Relaxed structures from a DFT study of Si on Hf's site in HfSiO4 (I41/amd)

They can include metastable forms, forms that only their symmetry keeps from distorting, and reference structures, such as a clean host or a free molecule. Many lattices were held, and may come from another functional. Learned potentials proposed many of the starting structures, and made any amorphous part.

A supercell with the defect (29 Hf, 120 O and 31 Si atoms, charge +1, net moment 1 μB), relaxed in HSE06:
180
Lattice="9.8718 3.2906 8.9562 3.2906 -9.8718 -8.9562 -3.2906 9.8718 -8.9562" pbc="T T T"
O 0.109 0.44 -16.746
Si 0.185 1.657 -15.67
O 1.219 -1.644 -15.261
O 1.52 1.718 -14.665
O 3.304 -0.363 -13.81
O 0.018 3.706 -13.1
Si 3.292 -1.551 -12.706
Hf 0.032 1.643 -12.638
O 2.078 -4.93 -12.285
O 2.012 1.632 -12.127
O 4.578 1.626 -12.02
O 2.084 -1.605 -11.599
O 4.499 -1.598 -11.601
Si 3.292 -4.933 -11.205
Hf 0.005 4.927 -11.194
Si 3.192 1.621 -11.095
O -0.042 0.422 -10.753
O 6.594 0.44 -10.771
O -0.043 2.859 -10.757
O 6.591 2.854 -10.778
O 3.284 -6.15 -10.124
O 3.286 -3.725 -10.118
O 3.277 0.411 -10.037
O 3.285 2.84 -10.042
Hf 3.279 -8.226 -9.722
Hf 3.284 -1.662 -9.694
Si -0.019 1.642 -9.68
Si 6.588 1.649 -9.679
Hf 3.291 4.919 -9.7
O 1.197 -1.655 -9.277
O 5.365 -1.65 -9.287
O 5.378 4.938 -9.292
O -1.21 4.957 -9.283
O 1.219 4.953 -9.296
O 5.367 -4.911 -8.642
O 1.201 1.644 -8.606
O 5.375 1.648 -8.604
O 7.807 1.653 -8.611
O -1.203 8.273 -8.614
Hf 3.283 -4.942 -8.218
Si 6.581 -1.626 -8.211
Hf 3.29 1.636 -8.164
Si 6.598 4.936 -8.209
Si 0.008 4.966 -8.203
O 3.381 -7.012 -7.805
O 3.288 -2.874 -7.792
O 3.287 -0.445 -7.767
O 3.303 3.728 -7.781
O 3.304 6.155 -7.799
O 6.577 -2.841 -7.117
O 6.579 -0.432 -7.115
O 0.009 3.747 -7.125
O 6.62 3.73 -7.119
O 6.623 6.144 -7.119
O 0.013 6.179 -7.116
Hf 6.574 -4.865 -6.772
Si 3.281 -1.666 -6.704
Hf 6.598 1.642 -6.709
Hf -0.017 1.665 -6.712
Si 3.316 4.948 -6.71
Hf 0.007 8.271 -6.668
O 4.516 -4.961 -6.31
O 2.086 -4.942 -6.307
O 2.071 1.642 -6.3
O 4.511 1.645 -6.298
O 8.672 1.656 -6.303
O 2.085 8.226 -6.307
O 4.507 8.244 -6.302
Si 6.561 -7.966 -5.809
O 2.056 -1.665 -5.63
O 4.497 -1.68 -5.622
O 8.652 -1.661 -5.636
O 4.541 4.947 -5.635
O 8.859 4.93 -5.613
O 2.102 4.955 -5.626
Si 3.299 -4.952 -5.224
Hf 6.579 -1.671 -5.202
Si 3.291 1.642 -5.23
Si 9.884 1.654 -5.217
Hf 6.635 4.933 -5.232
Hf 0.008 4.97 -5.224
Si 3.292 8.243 -5.222
O 6.585 -6.423 -4.883
O 6.575 -3.901 -4.835
O -0.035 0.43 -4.823
O 6.596 0.409 -4.814
O 6.613 2.849 -4.823
O -0.016 2.868 -4.826
O 6.602 7.012 -4.815
O 0.001 7.06 -4.802
O 3.29 0.423 -4.156
O 3.294 2.858 -4.153
O 3.297 -3.739 -4.138
O 9.85 -3.735 -4.14
O 9.871 0.435 -4.14
O 9.909 2.868 -4.136
O 3.301 7.033 -4.14
O 3.263 9.465 -4.145
Si 6.574 -5.154 -3.782
Hf 3.284 -1.663 -3.727
Hf 9.877 -1.644 -3.738
Si 6.601 1.632 -3.741
Si -0.022 1.652 -3.747
Hf 3.307 4.948 -3.746
Si 6.583 8.227 -3.73
O 5.374 -1.677 -3.33
O 7.789 -1.686 -3.334
O 1.203 -1.642 -3.334
O 1.218 4.943 -3.328
O 5.389 4.929 -3.335
O 7.811 4.929 -3.338
O 5.371 -5.078 -2.685
O 7.784 -5.081 -2.688
O 1.198 1.646 -2.679
O 5.379 1.638 -2.675
O 7.806 1.637 -2.652
O 5.366 8.234 -2.652
O 7.799 8.226 -2.65
Hf 3.289 1.642 -2.303
Hf 9.856 -4.93 -2.248
Si 6.584 -1.671 -2.24
Hf 9.886 1.644 -2.237
Si 6.597 4.931 -2.247
Hf 3.279 8.226 -2.241
O 3.292 6.156 -1.851
O 3.297 -2.859 -1.821
O 9.862 -2.863 -1.828
O 3.292 -0.435 -1.848
O 9.866 -0.436 -1.831
O 3.295 3.723 -1.841
O 6.576 -2.891 -1.172
O 6.594 -0.45 -1.162
O 6.594 3.718 -1.16
O 6.593 6.146 -1.166
O 6.588 10.308 -1.159
Hf 6.588 1.637 -0.763
Si 3.288 4.946 -0.774
Si 3.296 -1.635 -0.745
Si 9.865 -1.647 -0.746
Hf 6.587 8.226 -0.747
O 2.071 1.639 -0.408
O 4.507 1.634 -0.411
O 11.098 -4.939 -0.335
O 8.631 1.633 -0.317
O 4.502 8.231 -0.334
O 4.504 -1.604 0.342
O 8.655 -1.647 0.34
O 11.081 -1.646 0.336
O 4.495 4.966 0.316
O 8.645 4.934 0.362
Si 3.29 1.645 0.618
Hf 6.573 4.937 0.743
Hf 6.574 -1.646 0.754
Si 9.848 1.644 0.754
Hf 6.6 11.521 0.757
O 6.457 0.438 1.179
O 6.458 2.86 1.167
O 6.572 7.012 1.155
O 6.581 9.442 1.159
O 3.295 2.888 1.713
O 9.837 0.438 1.847
O 3.295 0.567 1.848
O 9.833 2.853 1.844
Hf 9.873 -1.647 2.244
Si 6.579 8.226 2.238
Si 6.373 1.656 2.254
O 5.341 4.921 2.646
O 7.77 4.934 2.649
O 7.593 1.645 3.339
O 5.046 1.709 3.299
O 7.792 8.231 3.322
Hf 9.852 1.646 3.712
Si 6.558 4.928 3.729
O 9.859 -0.428 4.144
O 6.555 3.705 4.805
Hf 6.636 1.649 5.256
O 8.659 1.643 5.624
O 8.638 4.934 6.294
Si 9.878 1.647 6.718
O 9.856 2.864 7.791
